Relaxed crystal structures

TlScS2 (P63/mmc), relaxed in r2SCANh:
{"group": "P6_3/mmc", "cell": {"a": 3.786, "c": 14.951}, "sites": [["Tl", "2c", "1/3", "2/3", 0.25], ["Sc", "2a", 0, 0, 0], ["S", "4f", "1/3", "2/3", 0.5943]]}

BiSc3S6 (Pnma), relaxed in r2SCAN:
{"group": "Pnma", "cell": {"a": 11.804, "b": 11.184, "c": 13.489}, "sites": [["Bi", "8d", 0.7418, 0.5494, 0.6751], ["Sc", "4c", 0.4054, 0.25, 0.0888], ["Sc", "8d", 0.4159, 0.5875, 0.0913], ["Sc", "4c", 0.4478, 0.25, 0.6304], ["Sc", "8d", 0.4421, 0.5887, 0.61], ["S", "4c", 0.1993, 0.25, 0.1649], ["S", "8d", 0.2009, 0.5781, 0.162], ["S", "4c", 0.1158, 0.25, 0.461], ["S", "8d", 0.1232, 0.5797, 0.4646], ["S", "4c", 0.5431, 0.25, 0.789], ["S", "8d", 0.5457, 0.5845, 0.7824], ["S", "4c", 0.4124, 0.25, 0.4386], ["S", "8d", 0.4115, 0.5811, 0.4235]]}

Sc3InS6 (C2/c), relaxed in r2SCAN:
{"group": "C2/c", "cell": {"a": 7.459, "b": 22.424, "c": 6.407, "beta": 125.62}, "sites": [["In", "4e", 0, 0.0453, 0.25], ["Sc", "4e", 0, 0.2095, 0.25], ["Sc", "4e", 0, 0.3764, 0.25], ["Sc", "4e", 0, 0.8707, 0.25], ["S", "8f", 0.2367, 0.0458, 0.7402], ["S", "8f", 0.2541, 0.2054, 0.7392], ["S", "8f", 0.254, 0.371, 0.7511]]}
